Relaxed point defects in BiIrSe (P213)

Each is one defect in a periodic cell, named by the atoms that it adds and removes. Nearby atoms may have rearranged, and its site needn't be the most stable one. Unless it was free, the lattice is the bulk crystal's, which may come from another functional.

One interstitial Se atom (Bi16Ir16Se17, charge +4), loosely relaxed in r2SCAN:
49
Lattice="6.3447 -6.3447 -6.3447 6.3447 6.3447 -6.3447 6.3447 -6.3447 6.3447" pbc="T T T"
Ir 9.415 -0.135 -9.379
Se 10.316 -2.446 -8.765
Bi 11.889 0.796 -8.656
Bi 13.485 -2.322 -7.201
Se 8.804 0.821 -7.082
Bi 7.182 4.012 -7.147
Ir 15.894 -3.271 -6.495
Ir 9.594 -3.312 -6.417
Ir 12.776 -6.229 -6.29
Ir 6.475 0.161 -6.265
Ir 6.515 -6.185 -6.247
Se 7.13 -3.821 -5.724
Se 11.929 -3.952 -5.588
Bi 10.361 -0.836 -5.5
Se 13.449 -7.082 -4.026
Se 7.161 -0.762 -3.967
Bi 8.71 2.341 -4.01
Se 7.151 -7.133 -3.909
Bi 14.931 -4.019 -3.925
Bi 8.953 -4.002 -3.732
Ir 6.291 -3.096 -3.353
Ir 12.56 -3.023 -3.257
Ir 6.272 3.256 -3.279
Ir 3.141 -0.148 -3.13
Ir 9.474 -0.079 -3.064
Ir 9.474 -6.494 -3.038
Se 10.298 -8.767 -2.409
Se 3.955 -2.417 -2.416
Bi 5.553 0.807 -2.39
Bi 11.88 -5.484 -2.347
Se 10.4 -2.256 -2.295
Bi 13.73 -8.304 -1.248
Se 2.528 0.646 -0.856
Bi 7.174 -2.343 -0.849
Se 8.735 0.753 -0.784
Se 8.76 -5.618 -0.735
Ir 3.298 -3.264 -0.094
Ir 9.621 -3.3 -0.135
Ir 6.441 -6.245 0.108
Se 5.579 -3.966 0.724
Bi 10.407 -7.209 0.785
Se 11.922 -3.948 0.763
Bi 4.034 -0.86 0.853
Bi 10.341 -0.908 0.857
Se 11.153 -10.701 1.175
Bi 8.725 -4.062 2.295
Se 7.13 -7.1 2.402
Ir 6.296 -3.09 2.979
Bi 5.569 -5.465 4

One interstitial Se atom (Bi16Ir16Se17, charge +3, atomic moments summing to 0.9 μB), loosely relaxed in r2SCAN:
49
Lattice="6.3447 -6.3447 -6.3447 6.3447 6.3447 -6.3447 6.3447 -6.3447 6.3447" pbc="T T T"
Ir 9.42 -0.123 -9.386
Se 10.319 -2.437 -8.779
Bi 13.482 -2.317 -7.206
Bi 7.189 4 -7.16
Se 8.8 0.819 -7.084
Ir 15.876 -3.266 -6.485
Ir 9.633 -3.285 -6.43
Ir 6.487 -6.233 -6.264
Ir 12.777 -6.237 -6.291
Ir 6.462 0.153 -6.269
Se 7.139 -3.885 -5.703
Se 11.932 -3.949 -5.594
Bi 10.362 -0.826 -5.496
Se 13.45 -7.088 -4.013
Se 7.158 -0.768 -3.969
Bi 8.71 2.347 -3.999
Se 7.147 -7.13 -3.922
Bi 14.928 -4.021 -3.948
Bi 8.961 -3.982 -3.742
Ir 6.299 -3.087 -3.321
Ir 12.574 -3.036 -3.254
Ir 6.268 3.263 -3.293
Ir 3.144 -0.15 -3.127
Ir 9.465 -0.072 -3.065
Ir 9.474 -6.484 -3.049
Se 10.309 -8.762 -2.411
Se 3.947 -2.432 -2.419
Bi 5.559 0.813 -2.393
Bi 5.545 -5.539 -2.311
Bi 11.878 -5.491 -2.347
Se 10.406 -2.247 -2.281
Bi 13.726 -8.337 -1.201
Se 2.535 0.668 -0.864
Bi 7.174 -2.343 -0.84
Se 8.728 0.757 -0.779
Se 8.76 -5.61 -0.739
Ir 3.291 -3.261 -0.087
Ir 9.613 -3.293 -0.116
Ir 6.438 -6.248 0.107
Se 5.581 -3.96 0.733
Bi 10.394 -7.209 0.782
Se 11.926 -3.945 0.76
Bi 4.032 -0.853 0.847
Bi 10.331 -0.901 0.854
Se 11.181 -10.684 1.146
Bi 8.724 -4.065 2.305
Se 7.131 -7.106 2.401
Ir 6.294 -3.088 2.99
Bi 5.56 -5.475 3.993

Bi in place of one Ir atom (Bi17Ir15Se16, charge +2), loosely relaxed in r2SCAN:
48
Lattice="6.3447 -6.3447 -6.3447 6.3447 6.3447 -6.3447 6.3447 -6.3447 6.3447" pbc="T T T"
Se 13.511 -0.833 -10.048
Ir 9.415 -0.068 -9.384
Se 10.291 -2.389 -8.748
Bi 7.194 -2.328 -7.191
Bi 7.251 3.78 -7.249
Se 15.09 -5.568 -7.114
Bi 13.484 -2.34 -7.145
Se 8.773 0.75 -7.09
Ir 9.63 -3.258 -6.433
Ir 9.639 3.043 -6.433
Bi 6.391 -6.294 -6.294
Ir 6.44 0.102 -6.255
Ir 12.774 -6.249 -6.236
Se 11.928 -3.957 -5.576
Bi 10.343 -0.84 -5.522
Bi 8.71 -3.99 -3.99
Bi 15.041 -3.995 -4.015
Bi 8.688 2.343 -4.003
Se 13.45 -7.095 -3.925
Se 7.129 -0.754 -3.943
Ir 12.638 -9.386 -3.298
Ir 12.598 -3.12 -3.29
Ir 6.275 -3.036 -3.251
Ir 6.251 3.259 -3.266
Ir 9.449 -6.438 -3.058
Ir 3.101 -0.108 -3.099
Ir 9.418 -0.1 -3.104
Se 10.286 -8.737 -2.406
Se 3.952 -2.393 -2.411
Se 10.282 -2.403 -2.408
Bi 5.503 -5.471 -2.318
Bi 11.863 -5.526 -2.343
Bi 5.55 0.817 -2.344
Se 8.739 -5.568 -0.761
Bi 7.163 -2.326 -0.83
Se 2.647 0.821 -0.84
Ir 9.579 -9.58 -0.106
Ir 9.564 -3.289 -0.106
Ir 6.42 -6.242 0.096
Se 5.604 -3.934 0.743
Se 11.845 -10.064 0.826
Bi 10.335 -7.151 0.799
Se 11.918 -3.956 0.759
Bi 4.018 -0.857 0.85
Bi 10.111 -0.915 0.911
Bi 8.708 -4.012 2.342
Se 7.121 -7.121 2.391
Bi 5.454 -5.426 3.755

Bi in place of one Ir atom (Bi17Ir15Se16, charge +4), loosely relaxed in r2SCAN:
48
Lattice="6.3447 -6.3447 -6.3447 6.3447 6.3447 -6.3447 6.3447 -6.3447 6.3447" pbc="T T T"
Se 13.497 -0.835 -10.036
Ir 9.425 -0.068 -9.392
Se 10.291 -2.39 -8.753
Bi 7.228 3.756 -7.224
Se 15.079 -5.538 -7.145
Bi 13.479 -2.332 -7.142
Se 8.765 0.747 -7.102
Ir 15.918 -3.262 -6.454
Ir 9.607 -3.293 -6.445
Ir 9.642 3.043 -6.427
Bi 6.485 -6.209 -6.305
Ir 6.434 0.102 -6.265
Ir 12.804 -6.249 -6.234
Se 11.931 -3.962 -5.569
Bi 10.331 -0.857 -5.525
Bi 8.695 -4.005 -3.988
Bi 15.029 -3.986 -4.009
Se 7.131 -0.764 -3.95
Bi 8.689 2.344 -4.008
Se 13.463 -7.087 -3.924
Ir 12.635 -9.378 -3.308
Ir 12.584 -3.094 -3.285
Ir 6.252 -3.041 -3.264
Ir 6.249 3.26 -3.281
Ir 3.086 -0.106 -3.085
Ir 9.408 -0.104 -3.091
Ir 9.441 -6.443 -3.05
Se 10.287 -8.741 -2.403
Se 3.944 -2.391 -2.398
Se 10.278 -2.409 -2.419
Bi 5.495 -5.469 -2.299
Bi 11.852 -5.523 -2.345
Bi 5.579 0.814 -2.349
Se 2.726 0.79 -0.852
Bi 13.533 -8.683 -0.85
Se 8.726 -5.556 -0.763
Bi 7.173 -2.334 -0.838
Ir 9.603 -3.286 -0.1
Ir 6.418 -6.24 0.104
Se 5.605 -3.935 0.744
Bi 10.327 -7.141 0.801
Se 11.911 -3.974 0.765
Se 11.792 -10.034 0.851
Bi 4.054 -0.887 0.884
Bi 10.081 -0.905 0.902
Bi 8.711 -4.004 2.345
Se 7.129 -7.12 2.381
Bi 5.452 -5.421 3.738

Bi in place of one Ir atom (Bi17Ir15Se16, charge +3, atomic moments summing to 0.9 μB), loosely relaxed in r2SCAN:
48
Lattice="6.3447 -6.3447 -6.3447 6.3447 6.3447 -6.3447 6.3447 -6.3447 6.3447" pbc="T T T"
Se 13.504 -0.832 -10.041
Ir 9.42 -0.075 -9.382
Se 10.292 -2.396 -8.75
Bi 7.238 3.768 -7.237
Se 15.086 -5.555 -7.127
Bi 13.478 -2.333 -7.144
Se 8.767 0.749 -7.094
Ir 9.617 -3.273 -6.436
Ir 15.915 -3.249 -6.449
Ir 9.638 3.045 -6.43
Bi 6.447 -6.246 -6.301
Ir 6.434 0.1 -6.261
Ir 12.788 -6.252 -6.237
Se 11.93 -3.962 -5.574
Bi 10.338 -0.846 -5.522
Bi 8.7 -4 -3.988
Bi 15.037 -3.998 -4.008
Bi 8.692 2.342 -4.003
Se 13.457 -7.089 -3.926
Se 7.13 -0.76 -3.95
Ir 12.635 -9.379 -3.303
Ir 12.592 -3.105 -3.291
Ir 6.262 -3.038 -3.259
Ir 6.254 3.261 -3.276
Ir 9.446 -6.441 -3.054
Ir 3.097 -0.104 -3.094
Ir 9.412 -0.105 -3.095
Se 10.286 -8.74 -2.4
Se 3.946 -2.391 -2.405
Se 10.28 -2.41 -2.416
Bi 5.567 0.816 -2.35
Bi 5.498 -5.468 -2.309
Bi 11.859 -5.523 -2.345
Bi 13.534 -8.679 -0.848
Se 8.732 -5.562 -0.763
Bi 7.167 -2.333 -0.835
Se 2.694 0.809 -0.849
Ir 9.584 -3.287 -0.104
Ir 6.419 -6.239 0.101
Se 5.601 -3.933 0.745
Se 11.815 -10.049 0.839
Bi 10.329 -7.147 0.799
Se 11.914 -3.966 0.76
Bi 4.035 -0.872 0.868
Bi 10.101 -0.908 0.907
Bi 8.707 -4.006 2.342
Se 7.127 -7.117 2.388
Bi 5.451 -5.42 3.745

Bi in place of one Ir atom (Bi17Ir15Se16, charge +1, atomic moments summing to 0.8 μB), loosely relaxed in r2SCAN:
48
Lattice="6.3447 -6.3447 -6.3447 6.3447 6.3447 -6.3447 6.3447 -6.3447 6.3447" pbc="T T T"
Se 13.514 -0.864 -10.008
Ir 9.412 -0.084 -9.396
Se 10.284 -2.4 -8.752
Bi 7.194 -2.324 -7.192
Se 15.09 -5.566 -7.116
Bi 13.467 -2.34 -7.141
Se 8.769 0.757 -7.096
Ir 15.902 -3.222 -6.458
Ir 9.63 -3.252 -6.439
Ir 9.625 3.047 -6.44
Ir 6.437 0.102 -6.265
Ir 12.776 -6.26 -6.237
Bi 6.46 -6.22 -6.226
Se 11.922 -3.963 -5.568
Bi 10.336 -0.838 -5.523
Bi 8.704 -3.997 -3.999
Bi 15.04 -4.003 -4.017
Bi 8.683 2.338 -4.004
Se 13.452 -7.102 -3.929
Se 7.127 -0.77 -3.949
Se 13.463 -0.779 -3.947
Ir 12.611 -3.12 -3.287
Ir 6.269 -3.044 -3.247
Ir 6.244 3.234 -3.242
Ir 9.455 -6.439 -3.059
Ir 3.131 -0.113 -3.124
Ir 9.418 -0.095 -3.112
Se 10.283 -8.739 -2.412
Se 3.95 -2.401 -2.417
Se 10.282 -2.403 -2.411
Bi 5.499 -5.482 -2.32
Bi 11.868 -5.52 -2.35
Bi 5.555 0.8 -2.348
Bi 13.576 -2.518 -0.893
Se 2.684 0.824 -0.876
Se 8.733 -5.567 -0.772
Bi 7.162 -2.336 -0.825
Ir 9.56 -3.286 -0.105
Ir 6.407 -6.24 0.099
Se 11.813 -10.019 0.827
Bi 10.332 -7.145 0.782
Se 5.594 -3.935 0.751
Se 11.916 -3.949 0.762
Bi 4.015 -0.856 0.844
Bi 10.156 -0.903 0.886
Bi 8.703 -4.019 2.333
Ir 6.284 -3.053 3.052
Bi 5.463 -5.445 3.803

Bi in place of one Ir atom (Bi17Ir15Se16, charge +5, atomic moments summing to 0.9 μB), loosely relaxed in r2SCAN:
48
Lattice="6.3447 -6.3447 -6.3447 6.3447 6.3447 -6.3447 6.3447 -6.3447 6.3447" pbc="T T T"
Se 13.499 -0.854 -10.012
Ir 9.424 -0.072 -9.384
Se 10.298 -2.392 -8.757
Bi 7.199 -2.322 -7.197
Se 15.076 -5.537 -7.149
Bi 13.482 -2.333 -7.131
Se 8.767 0.752 -7.098
Ir 9.616 -3.298 -6.454
Ir 15.925 -3.265 -6.452
Bi 6.498 -6.214 -6.253
Ir 6.433 0.112 -6.264
Ir 12.799 -6.25 -6.236
Se 11.93 -3.963 -5.568
Bi 10.333 -0.861 -5.526
Bi 16.392 -7.247 -5.441
Bi 8.691 -4.004 -3.998
Bi 15.034 -3.993 -4.006
Se 7.131 -0.767 -3.955
Bi 8.698 2.339 -4.006
Se 13.456 -7.088 -3.926
Ir 12.631 -9.379 -3.293
Ir 12.584 -3.085 -3.292
Ir 6.25 -3.043 -3.269
Ir 6.258 3.262 -3.288
Ir 9.427 -6.449 -3.056
Ir 9.414 -0.114 -3.088
Se 10.287 -8.742 -2.398
Se 3.945 -2.386 -2.397
Se 10.277 -2.419 -2.425
Bi 5.581 0.813 -2.35
Bi 5.486 -5.463 -2.291
Bi 11.847 -5.523 -2.347
Bi 13.576 -2.608 -0.892
Se 2.708 0.806 -0.864
Se 8.724 -5.549 -0.764
Bi 7.172 -2.331 -0.841
Ir 3.302 -3.297 -0.085
Ir 9.606 -3.286 -0.11
Ir 6.417 -6.234 0.113
Se 11.804 -10.026 0.837
Bi 10.33 -7.135 0.798
Se 11.907 -3.97 0.775
Se 5.603 -3.93 0.751
Bi 4.055 -0.88 0.879
Bi 8.708 -3.998 2.341
Se 7.146 -7.132 2.373
Ir 9.424 -6.448 3.262
Bi 5.451 -5.434 3.715

Bi in place of one Se atom (Bi17Ir16Se15, charge -1), loosely relaxed in r2SCAN:
48
Lattice="6.3447 -6.3447 -6.3447 6.3447 6.3447 -6.3447 6.3447 -6.3447 6.3447" pbc="T T T"
Se 13.459 -0.776 -10.289
Ir 9.467 -0.092 -9.426
Se 10.282 -2.4 -8.744
Bi 13.512 -2.345 -7.178
Se 8.752 0.79 -7.123
Ir 9.575 -3.264 -6.457
Ir 15.952 -3.271 -6.447
Ir 6.417 -6.26 -6.267
Ir 12.773 -6.25 -6.266
Ir 6.415 0.102 -6.259
Se 11.931 -3.943 -5.591
Bi 10.316 -0.817 -5.531
Bi 8.669 -4.036 -4.035
Bi 15.1 -4.025 -4.014
Bi 8.689 2.394 -4.022
Se 13.474 -7.125 -3.943
Se 7.11 -0.766 -3.939
Ir 6.257 -3.089 -3.27
Ir 12.71 -3.107 -3.301
Ir 6.268 3.276 -3.276
Ir 12.609 -9.429 -3.248
Ir 9.44 -6.45 -3.1
Ir 3.097 -0.099 -3.071
Ir 9.407 0.002 -3.115
Se 10.285 -8.733 -2.416
Bi 11.887 -5.519 -2.371
Se 3.956 -2.401 -2.415
Bi 10.316 -2.383 -2.383
Bi 5.529 0.836 -2.357
Bi 5.54 -5.519 -2.346
Bi 13.498 -8.677 -0.821
Se 8.755 -5.571 -0.757
Bi 7.157 -2.357 -0.813
Bi 13.527 -2.342 -0.845
Se 2.405 0.768 -0.777
Se 8.754 0.777 -0.778
Ir 3.25 -3.242 -0.101
Ir 9.565 -3.293 0.004
Ir 6.423 -6.261 0.092
Se 11.917 -10.294 0.753
Bi 10.336 -7.178 0.824
Se 5.569 -3.948 0.773
Se 11.917 -3.939 0.763
Bi 3.998 -0.819 0.814
Bi 10.339 -0.841 0.841
Se 7.125 -7.126 2.404
Bi 8.683 -4.019 2.402
Bi 5.514 -5.503 3.988

Ir in place of one Bi atom (Bi15Ir17Se16, charge +2, atomic moments summing to 1.9 μB), loosely relaxed in r2SCAN:
48
Lattice="6.3447 -6.3447 -6.3447 6.3447 6.3447 -6.3447 6.3447 -6.3447 6.3447" pbc="T T T"
Se 13.442 -0.762 -10.33
Se 10.251 -2.419 -8.709
Bi 11.874 0.8 -8.711
Bi 13.49 -2.356 -7.187
Se 8.734 0.747 -7.122
Ir 15.927 -3.266 -6.464
Ir 9.597 3.055 -6.444
Ir 6.399 -6.283 -6.281
Ir 12.751 -6.264 -6.266
Ir 9.524 -3.327 -6.263
Ir 6.41 0.075 -6.263
Se 11.924 -3.978 -5.578
Bi 10.331 -0.836 -5.532
Bi 15.054 -4.007 -4.018
Se 7.116 -0.77 -3.973
Se 13.448 -0.785 -3.951
Bi 8.669 2.355 -4.018
Se 13.441 -7.124 -3.948
Ir 8.8 -3.873 -3.892
Ir 6.445 -3.15 -3.318
Ir 12.591 -3.108 -3.297
Ir 6.242 3.244 -3.268
Ir 15.76 -6.444 -3.095
Ir 9.374 -6.262 -3.144
Ir 9.398 -0.111 -3.117
Se 10.185 -2.504 -2.504
Se 10.268 -8.694 -2.441
Bi 11.866 -5.522 -2.351
Se 3.987 -2.432 -2.422
Bi 5.509 0.806 -2.359
Bi 11.836 0.803 -2.37
Bi 13.475 -8.713 -0.817
Se 8.717 -5.576 -0.764
Bi 7.156 -2.352 -0.825
Bi 13.496 -2.367 -0.848
Se 2.359 0.734 -0.768
Se 8.732 0.761 -0.787
Ir 9.574 -3.3 -0.114
Ir 6.412 -6.268 0.076
Se 11.922 -10.344 0.729
Se 11.903 -3.959 0.749
Bi 10.323 -7.19 0.805
Se 5.568 -3.958 0.754
Bi 10.314 -0.857 0.801
Bi 3.965 -0.829 0.799
Bi 8.684 -4.013 2.362
Ir 6.245 -3.084 3.068
Ir 9.428 -6.451 3.243

Ir in place of one Bi atom (Bi15Ir17Se16, charge +3, atomic moments summing to 1 μB), loosely relaxed in r2SCAN:
48
Lattice="6.3447 -6.3447 -6.3447 6.3447 6.3447 -6.3447 6.3447 -6.3447 6.3447" pbc="T T T"
Se 10.246 -2.416 -8.72
Bi 11.867 0.797 -8.712
Bi 13.496 -2.356 -7.191
Se 8.736 0.743 -7.126
Ir 15.933 -3.27 -6.465
Ir 9.599 3.052 -6.436
Ir 6.408 -6.286 -6.284
Ir 12.749 -6.262 -6.267
Ir 6.424 0.078 -6.254
Ir 9.515 -3.335 -6.238
Se 11.931 -3.982 -5.579
Bi 10.336 -0.835 -5.531
Se 7.104 -7.103 -3.994
Se 13.443 -7.12 -3.951
Bi 15.053 -4.008 -4.017
Se 7.116 -0.76 -3.967
Se 13.453 -0.785 -3.952
Bi 8.66 2.352 -4.021
Ir 8.819 -3.869 -3.874
Ir 6.469 -3.152 -3.329
Ir 12.581 -3.104 -3.301
Ir 6.225 3.255 -3.274
Ir 9.356 -6.255 -3.151
Ir 15.757 -6.449 -3.097
Ir 9.397 -0.122 -3.117
Se 10.214 -2.504 -2.498
Se 10.263 -8.698 -2.438
Se 3.993 -2.434 -2.419
Bi 5.502 0.811 -2.354
Bi 11.831 0.804 -2.376
Bi 11.861 -5.533 -2.348
Bi 13.506 -2.371 -0.856
Bi 13.476 -8.726 -0.822
Se 8.714 -5.573 -0.758
Bi 7.16 -2.346 -0.824
Se 2.353 0.736 -0.766
Se 8.729 0.762 -0.782
Ir 9.568 -3.302 -0.112
Ir 6.419 -6.265 0.077
Se 11.922 -10.357 0.731
Se 11.892 -3.957 0.743
Bi 10.325 -7.189 0.808
Se 5.566 -3.953 0.75
Bi 10.314 -0.855 0.799
Bi 3.965 -0.823 0.798
Bi 8.674 -4.012 2.362
Ir 6.229 -3.076 3.064
Ir 9.423 -6.45 3.242

Ir in place of one Bi atom (Bi15Ir17Se16, charge +1, atomic moments summing to 1 μB), loosely relaxed in r2SCAN:
48
Lattice="6.3447 -6.3447 -6.3447 6.3447 6.3447 -6.3447 6.3447 -6.3447 6.3447" pbc="T T T"
Se 10.265 -2.421 -8.718
Bi 11.872 0.8 -8.715
Bi 13.489 -2.355 -7.184
Se 8.735 0.754 -7.119
Ir 15.923 -3.265 -6.453
Ir 9.588 3.065 -6.441
Ir 6.392 -6.278 -6.283
Ir 12.753 -6.268 -6.27
Ir 9.545 -3.316 -6.297
Ir 6.405 0.075 -6.267
Se 11.918 -3.977 -5.577
Bi 10.327 -0.837 -5.53
Se 7.104 -7.095 -3.98
Bi 15.056 -4.01 -4.01
Se 7.113 -0.78 -3.97
Bi 8.689 2.35 -4.004
Se 13.438 -7.122 -3.947
Ir 8.757 -3.887 -3.941
Se 13.44 -0.783 -3.95
Ir 6.41 -3.143 -3.293
Ir 12.603 -3.112 -3.298
Ir 6.265 3.243 -3.269
Ir 15.76 -6.447 -3.092
Ir 9.404 -6.297 -3.119
Ir 9.402 -0.118 -3.11
Se 10.138 -2.522 -2.541
Se 10.27 -8.696 -2.434
Se 3.979 -2.428 -2.417
Bi 5.514 0.807 -2.364
Bi 11.836 0.805 -2.369
Bi 11.86 -5.511 -2.349
Bi 13.484 -8.707 -0.816
Se 8.722 -5.578 -0.77
Bi 7.161 -2.354 -0.825
Bi 13.487 -2.363 -0.847
Se 2.368 0.74 -0.762
Se 8.736 0.762 -0.784
Ir 9.573 -3.305 -0.115
Ir 6.406 -6.269 0.074
Se 11.927 -10.331 0.73
Bi 10.32 -7.185 0.809
Se 5.567 -3.958 0.752
Se 11.913 -3.959 0.752
Bi 10.313 -0.86 0.801
Bi 3.968 -0.825 0.81
Bi 8.691 -4.011 2.358
Ir 6.254 -3.086 3.067
Ir 9.428 -6.446 3.25

Ir in place of one Bi atom (Bi15Ir17Se16, charge -1, atomic moments summing to 0.9 μB), relaxed in r2SCAN:
48
Lattice="6.3447 -6.3447 -6.3447 6.3447 6.3447 -6.3447 6.3447 -6.3447 6.3447" pbc="T T T"
Se 10.26 -2.418 -8.725
Bi 13.489 -2.353 -7.179
Se 8.744 0.752 -7.111
Ir 15.926 -3.27 -6.448
Ir 9.584 3.07 -6.445
Ir 6.402 -6.274 -6.276
Ir 12.746 -6.267 -6.271
Ir 9.551 -3.3 -6.347
Ir 6.402 0.075 -6.271
Se 11.906 -3.968 -5.575
Bi 10.326 -0.858 -5.512
Se 7.113 -7.095 -3.967
Ir 8.72 -3.967 -3.972
Bi 15.047 -4.011 -4.008
Se 7.123 -0.798 -3.965
Bi 8.692 2.34 -4.008
Se 13.44 -7.126 -3.946
Se 13.441 -0.782 -3.945
Ir 6.355 -3.124 -3.285
Ir 12.612 -3.099 -3.285
Ir 6.272 3.253 -3.273
Ir 15.775 -6.443 -3.09
Ir 9.417 -6.334 -3.115
Ir 9.41 -0.111 -3.098
Se 10.134 -2.563 -2.563
Se 10.267 -8.706 -2.43
Bi 5.531 -5.53 -2.369
Bi 11.855 -5.507 -2.354
Se 3.965 -2.414 -2.429
Bi 5.522 0.813 -2.37
Bi 11.834 0.802 -2.359
Bi 13.492 -8.709 -0.816
Se 8.729 -5.568 -0.781
Bi 7.169 -2.35 -0.844
Bi 13.492 -2.352 -0.847
Se 2.377 0.756 -0.762
Se 8.737 0.755 -0.775
Ir 9.58 -3.287 -0.104
Ir 6.405 -6.266 0.079
Se 11.926 -10.318 0.75
Se 11.918 -3.951 0.747
Bi 10.317 -7.187 0.808
Se 5.569 -3.949 0.752
Bi 10.324 -0.857 0.812
Bi 3.963 -0.821 0.811
Bi 8.688 -4 2.349
Ir 6.249 -3.097 3.08
Ir 9.429 -6.435 3.25

Ir in place of one Se atom (Bi16Ir17Se15, charge +1, atomic moments summing to 1.9 μB), loosely relaxed in r2SCAN:
48
Lattice="6.3447 -6.3447 -6.3447 6.3447 6.3447 -6.3447 6.3447 -6.3447 6.3447" pbc="T T T"
Ir 9.45 -0.1 -9.425
Se 10.278 -2.404 -8.768
Bi 13.511 -2.33 -7.181
Bi 7.162 4.015 -7.151
Se 8.754 -5.574 -7.111
Se 15.1 -5.568 -7.109
Se 8.757 0.77 -7.109
Ir 9.597 -3.259 -6.46
Ir 15.941 -3.256 -6.448
Ir 9.605 3.079 -6.447
Ir 6.43 -6.243 -6.249
Ir 12.782 -6.244 -6.247
Ir 6.437 0.106 -6.246
Se 11.938 -3.943 -5.588
Se 5.588 2.394 -5.57
Bi 16.697 -7.161 -5.524
Bi 10.357 -0.853 -5.525
Bi 8.704 -3.993 -3.99
Bi 15.04 -4.016 -4.011
Bi 8.701 2.343 -4.003
Se 7.123 -7.114 -3.937
Se 13.46 -7.11 -3.928
Se 7.109 -0.748 -3.942
Ir 12.6 -9.416 -3.27
Ir 6.255 -3.068 -3.265
Ir 12.55 -3.043 -3.265
Ir 6.266 3.264 -3.271
Ir 9.439 -6.453 -3.088
Ir 9.44 -0.164 -3.062
Ir 3.097 -0.093 -3.085
Se 10.293 -8.75 -2.41
Se 3.928 -2.407 -2.416
Ir 10.256 -2.449 -2.447
Bi 5.528 -5.51 -2.347
Bi 11.848 -5.51 -2.33
Bi 5.523 0.842 -2.336
Bi 13.507 -8.681 -0.832
Se 8.749 -5.576 -0.764
Bi 7.181 -2.319 -0.849
Ir 9.638 -3.261 -0.146
Ir 6.434 -6.24 0.097
Se 11.921 -10.28 0.759
Bi 10.348 -7.171 0.821
Se 5.585 -3.935 0.757
Bi 4.004 -0.836 0.82
Bi 8.682 -4.007 2.341
Se 7.139 -7.108 2.396
Bi 5.538 -5.524 4.004

Ir in place of one Se atom (Bi16Ir17Se15, charge +5), relaxed in r2SCAN:
48
Lattice="6.3447 -6.3447 -6.3447 6.3447 6.3447 -6.3447 6.3447 -6.3447 6.3447" pbc="T T T"
Se 13.439 -0.764 -10.307
Ir 9.387 -0.1 -9.376
Se 10.276 -2.422 -8.735
Bi 7.185 -2.347 -7.172
Bi 13.516 -2.318 -7.187
Se 15.051 -5.548 -7.077
Se 8.766 0.762 -7.085
Bi 7.244 3.922 -7.105
Ir 9.615 -3.278 -6.411
Ir 12.778 -6.247 -6.23
Ir 6.447 0.098 -6.245
Se 11.983 -3.969 -5.581
Bi 10.342 -7.178 -5.498
Bi 10.359 -0.857 -5.521
Se 5.599 2.356 -5.549
Bi 16.609 -7.121 -5.449
Bi 8.733 -3.961 -3.953
Bi 15.028 -3.987 -4.002
Se 7.112 -0.723 -3.964
Bi 8.705 2.332 -3.971
Se 13.432 -7.1 -3.919
Ir 12.605 -9.363 -3.301
Ir 6.292 -3.051 -3.283
Ir 12.464 -3.021 -3.272
Ir 6.247 3.267 -3.27
Ir 9.421 -6.414 -3.057
Ir 3.089 -0.098 -3.081
Ir 9.436 -0.24 -3.025
Se 10.302 -8.728 -2.391
Se 3.955 -2.41 -2.426
Bi 5.512 -5.496 -2.349
Bi 11.838 -5.494 -2.315
Bi 5.509 0.84 -2.325
Ir 10.863 -1.811 -1.819
Bi 7.153 -2.325 -0.856
Se 2.389 0.742 -0.771
Se 8.714 -5.576 -0.72
Ir 9.634 -3.279 -0.266
Ir 9.604 -9.599 -0.123
Ir 3.314 -3.303 -0.093
Ir 12.674 -0.012 -0.008
Ir 6.43 -6.228 0.104
Se 11.917 -10.313 0.734
Bi 10.355 -7.179 0.833
Se 5.599 -3.925 0.751
Bi 8.723 -3.999 2.326
Se 7.138 -7.105 2.363
Bi 5.593 -5.445 3.92

Ir in place of one Se atom (Bi16Ir17Se15, charge -1), loosely relaxed in r2SCAN:
48
Lattice="6.3447 -6.3447 -6.3447 6.3447 6.3447 -6.3447 6.3447 -6.3447 6.3447" pbc="T T T"
Ir 9.456 -0.098 -9.439
Se 10.279 -2.409 -8.758
Bi 7.167 -2.342 -7.164
Bi 13.519 -2.344 -7.182
Se 8.746 -5.569 -7.106
Se 8.747 0.77 -7.111
Ir 15.955 -3.275 -6.454
Ir 9.595 3.086 -6.451
Ir 9.6 -3.261 -6.44
Ir 6.419 -6.262 -6.259
Ir 12.769 -6.254 -6.256
Ir 6.416 0.098 -6.254
Se 5.593 -3.947 -5.58
Se 11.932 -3.949 -5.589
Se 5.582 2.397 -5.578
Bi 10.345 -0.855 -5.506
Bi 15.053 -4.019 -4.016
Bi 8.69 2.358 -4.016
Se 7.125 -7.105 -3.941
Se 13.458 -7.119 -3.93
Bi 8.797 -3.903 -3.9
Se 7.102 -0.759 -3.949
Ir 12.603 -9.431 -3.251
Ir 6.274 -3.07 -3.262
Ir 12.61 -3.077 -3.298
Ir 6.264 3.268 -3.275
Ir 9.436 -6.437 -3.092
Ir 3.09 -0.09 -3.084
Ir 9.397 -0.095 -3.1
Se 10.286 -8.747 -2.424
Bi 5.532 -5.508 -2.354
Se 3.942 -2.405 -2.419
Ir 10.325 -2.363 -2.383
Bi 11.84 -5.484 -2.343
Bi 5.521 0.838 -2.348
Bi 11.849 0.799 -2.347
Bi 7.193 -2.329 -0.853
Se 8.744 -5.58 -0.774
Bi 13.497 -2.339 -0.838
Se 8.749 0.764 -0.771
Ir 9.601 -3.294 -0.104
Ir 6.424 -6.255 0.088
Bi 10.328 -7.184 0.817
Se 5.584 -3.94 0.763
Bi 3.99 -0.832 0.819
Bi 10.343 -0.848 0.809
Bi 8.682 -4.009 2.347
Se 7.128 -7.115 2.398
